Relaxed surfaces of Ge5Te6 (R-3m)

Miller indices refer to the conventional cell with roughly a = 4.2 Å, c = 60.9 Å. A slab's termination, or an adsorbate's site, needn't be the most stable one. Unless it was free, the lattice is the bulk crystal's, which may come from another functional.

A (0001) slab with H added as an adsorbate (15 Ge, 1 H and 18 Te atoms), relaxed in r2SCAN with the first 27 atoms held:
34
Lattice="0 7.0028 0 -6.0646 3.5014 0 0 0 32.3501" pbc="T T F"
Te 0 0 5.963
Te -2.022 3.501 5.963
Te -4.043 7.003 5.963
Ge -2.022 1.167 7.443
Ge -4.043 4.669 7.443
Ge 0 4.669 7.443
Te -4.043 2.334 9.682
Te 0 2.334 9.682
Te -2.022 5.836 9.682
Ge 0 0 11.258
Ge -2.022 3.501 11.258
Ge -4.043 7.003 11.258
Te -2.022 1.167 13.2
Te -4.043 4.669 13.2
Te 0 4.669 13.2
Ge -4.043 2.334 14.925
Ge 0 2.334 14.925
Ge -2.022 5.836 14.925
Te 0 0 16.65
Te -2.022 3.501 16.65
Te -4.043 7.003 16.65
Ge -2.022 1.167 18.592
Ge -4.043 4.669 18.592
Ge 0 4.669 18.592
Te -4.043 2.334 20.168
Te 0 2.334 20.168
Te -2.022 5.836 20.168
H 0 0 21.762
Ge -2.022 3.501 22.446
Ge -4.043 7.003 22.446
Ge 0 0 23.291
Te -2.118 1.223 24.163
Te 0 4.557 24.163
Te -3.947 4.724 24.163

A (0001) slab with H added as an adsorbate (15 Ge, 1 H and 18 Te atoms), relaxed in r2SCAN with the first 27 atoms held:
34
Lattice="0 7.0028 0 -6.0646 3.5014 0 0 0 32.3501" pbc="T T F"
Te 0 0 5.963
Te -2.022 3.501 5.963
Te -4.043 7.003 5.963
Ge -2.022 1.167 7.443
Ge -4.043 4.669 7.443
Ge 0 4.669 7.443
Te -4.043 2.334 9.682
Te 0 2.334 9.682
Te -2.022 5.836 9.682
Ge 0 0 11.258
Ge -2.022 3.501 11.258
Ge -4.043 7.003 11.258
Te -2.022 1.167 13.2
Te -4.043 4.669 13.2
Te 0 4.669 13.2
Ge -4.043 2.334 14.925
Ge 0 2.334 14.925
Ge -2.022 5.836 14.925
Te 0 0 16.65
Te -2.022 3.501 16.65
Te -4.043 7.003 16.65
Ge -2.022 1.167 18.592
Ge -4.043 4.669 18.592
Ge 0 4.669 18.592
Te -4.043 2.334 20.168
Te 0 2.334 20.168
Te -2.022 5.836 20.168
Ge -2.33 3.324 22.168
Ge -4.094 6.925 22.403
Ge -0.093 6.998 22.403
Te -4.108 4.605 23.854
Te -2.109 8.146 23.854
Te -0.032 4.65 24.008
H -4.993 8.789 25.093

A (0001) slab (15 Ge and 18 Te atoms), relaxed in r2SCAN with the first 27 atoms held:
33
Lattice="0 7.0028 0 -6.0646 3.5014 0 0 0 32.3501" pbc="T T F"
Te 0 0 5.963
Te -2.022 3.501 5.963
Te -4.043 7.003 5.963
Ge -2.022 1.167 7.443
Ge -4.043 4.669 7.443
Ge 0 4.669 7.443
Te -4.043 2.334 9.682
Te 0 2.334 9.682
Te -2.022 5.836 9.682
Ge 0 0 11.258
Ge -2.022 3.501 11.258
Ge -4.043 7.003 11.258
Te -2.022 1.167 13.2
Te -4.043 4.669 13.2
Te 0 4.669 13.2
Ge -4.043 2.334 14.925
Ge 0 2.334 14.925
Ge -2.022 5.836 14.925
Te 0 0 16.65
Te -2.022 3.501 16.65
Te -4.043 7.003 16.65
Ge -2.022 1.167 18.592
Ge -4.043 4.669 18.592
Ge 0 4.669 18.592
Te -4.043 2.334 20.168
Te 0 2.334 20.168
Te -2.022 5.836 20.168
Ge 0 0 22.501
Ge -2.022 3.501 22.501
Ge -4.043 7.003 22.501
Te -2.022 1.167 23.981
Te -4.043 4.669 23.981
Te 0 4.669 23.981
